Relaxed structures: Fm-3m NaCl(100) on Pnma CaTiO3(010)

2 cells of NaCl(100) on 1 of CaTiO3(010), with [010] along [001]; the film is strained by −1.9% and −3.4% in the plane and +1.2% along its normal. The learned potential PET-MAD placed the film on the substrate, for up to three pairs of terminations. DFT then relaxed up to 6 Å on each side of the interface, with the rest of the substrate held and the rest of the film rigid, and the same atoms of each slab alone.

The interface (10 Ca, 14 Cl, 14 Na, 30 O and 10 Ti atoms), relaxed in r2SCAN+rVV10:
78
Lattice="5.3625 0 0 0 5.4441 0 0 0 50.4" pbc="T T F"
O 3.027 2.587 6.991
O 5.021 5.307 6.991
Ca 2.774 0.259 7.2
Ca 5.277 2.984 7.201
O 1.096 1.595 8.607
O 1.587 4.319 8.607
Ti 0.003 0.055 8.842
Ti 2.682 2.776 8.842
O 3.775 1.091 9.155
O 4.27 3.814 9.154
O 0.396 0.098 10.802
Ca 5.337 2.506 10.827
O 2.286 2.821 10.802
Ca 2.708 5.226 10.828
O 3.803 1.143 12.385
O 4.24 3.865 12.385
Ti 0 0 12.689
Ti 2.681 2.722 12.689
O 1.122 1.579 12.993
O 1.559 4.302 12.993
Ca 2.637 0.225 14.594
O 3.089 2.623 14.594
Ca 0.044 2.947 14.594
O 4.954 5.345 14.594
O 1.122 1.579 16.195
O 1.559 4.302 16.195
Ti 0 0 16.499
Ti 2.681 2.722 16.499
O 3.803 1.143 16.803
O 4.24 3.865 16.803
O 0.408 0.099 18.404
Ca 5.319 2.497 18.404
O 2.273 2.821 18.404
Ca 2.725 5.219 18.404
O 3.809 1.161 19.986
O 4.239 3.883 19.985
Ti 2.665 2.682 20.292
Ti 0.003 5.401 20.289
O 1.123 1.593 20.613
O 1.562 4.315 20.612
O 3.086 2.624 22.201
O 4.958 5.344 22.2
Ca 2.608 0.218 22.284
Ca 0.071 2.939 22.285
O 1.144 1.49 23.848
O 1.537 4.213 23.85
Ti 5.285 0.102 24.045
Ti 2.758 2.824 24.045
O 3.777 1.088 24.311
O 4.265 3.811 24.314
Na 2.789 0.015 26.191
Na 5.247 2.742 26.204
Cl 0.141 0.026 26.612
Cl 2.534 2.745 26.611
Cl 2.698 0.03 29.293
Cl 5.332 2.753 29.292
Na 0.014 0.031 29.387
Na 2.654 2.752 29.386
Na 2.674 0.03 32.149
Cl 5.355 0.03 32.149
Cl 2.674 2.752 32.149
Na 5.355 2.752 32.149
Cl 2.674 0.03 34.959
Na 5.355 0.03 34.959
Na 2.674 2.752 34.959
Cl 5.355 2.752 34.959
Na 2.674 0.03 37.77
Cl 5.355 0.03 37.77
Cl 2.674 2.752 37.77
Na 5.355 2.752 37.77
Na 0.003 0.037 40.597
Cl 2.681 0.032 40.565
Na 2.684 2.759 40.597
Cl 5.362 2.754 40.565
Na 2.679 0.033 43.33
Na 5.36 2.755 43.33
Cl 5.36 0.032 43.445
Cl 2.679 2.754 43.445

The strained slab of Fm-3m NaCl(100) alone (14 Cl and 14 Na atoms), relaxed in r2SCAN+rVV10:
28
Lattice="5.3625 0 0 0 5.4441 0 0 0 30.24" pbc="T T F"
Cl 5.353 0.032 6.641
Cl 2.672 2.753 6.638
Na 2.672 0.033 6.757
Na 5.353 2.755 6.759
Cl 2.67 0.027 9.512
Na 5.351 0.03 9.472
Cl 5.351 2.75 9.512
Na 2.67 2.75 9.47
Na 2.667 0.031 12.305
Cl 5.348 0.031 12.305
Cl 2.667 2.753 12.305
Na 5.348 2.753 12.305
Cl 2.667 0.031 15.115
Na 5.348 0.031 15.115
Na 2.667 2.753 15.115
Cl 5.348 2.753 15.115
Na 2.667 0.031 17.926
Cl 5.348 0.031 17.926
Cl 2.667 2.753 17.926
Na 5.348 2.753 17.926
Cl 2.674 0.033 20.722
Cl 5.355 2.755 20.722
Na 5.359 0.038 20.753
Na 2.678 2.76 20.753
Na 2.672 0.034 23.487
Na 5.353 2.756 23.487
Cl 5.353 0.032 23.602
Cl 2.672 2.754 23.602

The interface (10 Ca, 14 Cl, 14 Na, 30 O and 10 Ti atoms), relaxed in r2SCAN+rVV10:
78
Lattice="5.3625 0 0 0 5.4441 0 0 0 50.4" pbc="T T F"
O 3.849 1.16 6.828
O 4.197 3.883 6.825
Ti 5.262 0.09 7.183
Ti 2.783 2.813 7.183
O 1.206 1.425 7.349
O 1.479 4.148 7.351
Ca 2.592 0.178 8.852
Ca 0.092 2.899 8.853
O 3.115 2.633 8.989
O 4.931 5.353 8.989
O 1.131 1.59 10.565
O 1.552 4.312 10.566
Ti 2.668 2.653 10.904
Ti 0.013 5.375 10.906
O 3.813 1.172 11.208
O 4.233 3.894 11.208
O 0.408 0.099 12.775
Ca 5.319 2.497 12.775
O 2.273 2.821 12.775
Ca 2.725 5.219 12.775
O 3.803 1.143 14.376
O 4.24 3.865 14.376
Ti 0 0 14.68
Ti 2.681 2.722 14.68
O 1.122 1.579 14.984
O 1.559 4.302 14.984
Ca 2.637 0.225 16.585
O 3.089 2.623 16.585
Ca 0.044 2.947 16.585
O 4.954 5.345 16.585
O 1.122 1.579 18.186
O 1.559 4.302 18.186
Ti 0 0 18.49
Ti 2.681 2.722 18.49
O 3.803 1.143 18.794
O 4.24 3.865 18.794
O 0.396 0.096 20.387
Ca 5.33 2.501 20.354
O 2.285 2.818 20.387
Ca 2.713 5.223 20.354
O 3.788 1.113 22.029
O 4.255 3.835 22.029
Ti 0.004 0.048 22.332
Ti 2.675 2.77 22.332
O 1.103 1.594 22.556
O 1.577 4.316 22.556
Ca 2.754 0.238 23.979
Ca 5.288 2.959 23.979
O 2.996 2.607 24.213
O 5.046 5.329 24.213
Na 5.287 0.02 26.537
Na 2.752 2.742 26.537
Cl 2.607 0.01 26.746
Cl 0.07 2.732 26.746
Na 2.66 0.015 29.522
Cl 5.342 0.015 29.481
Na 0.009 2.737 29.522
Cl 2.691 2.737 29.481
Cl 2.675 0.015 32.311
Na 5.356 0.015 32.311
Na 2.675 2.737 32.311
Cl 5.356 2.737 32.311
Na 2.675 0.015 35.122
Cl 5.356 0.015 35.122
Cl 2.675 2.737 35.122
Na 5.356 2.737 35.122
Cl 2.675 0.015 37.932
Na 5.356 0.015 37.932
Na 2.675 2.737 37.932
Cl 5.356 2.737 37.932
Cl 0.001 0.017 40.728
Cl 2.682 2.739 40.728
Na 2.686 0.021 40.76
Na 0.005 2.744 40.76
Na 5.361 0.018 43.493
Na 2.68 2.74 43.493
Cl 2.68 0.016 43.608
Cl 5.362 2.738 43.608
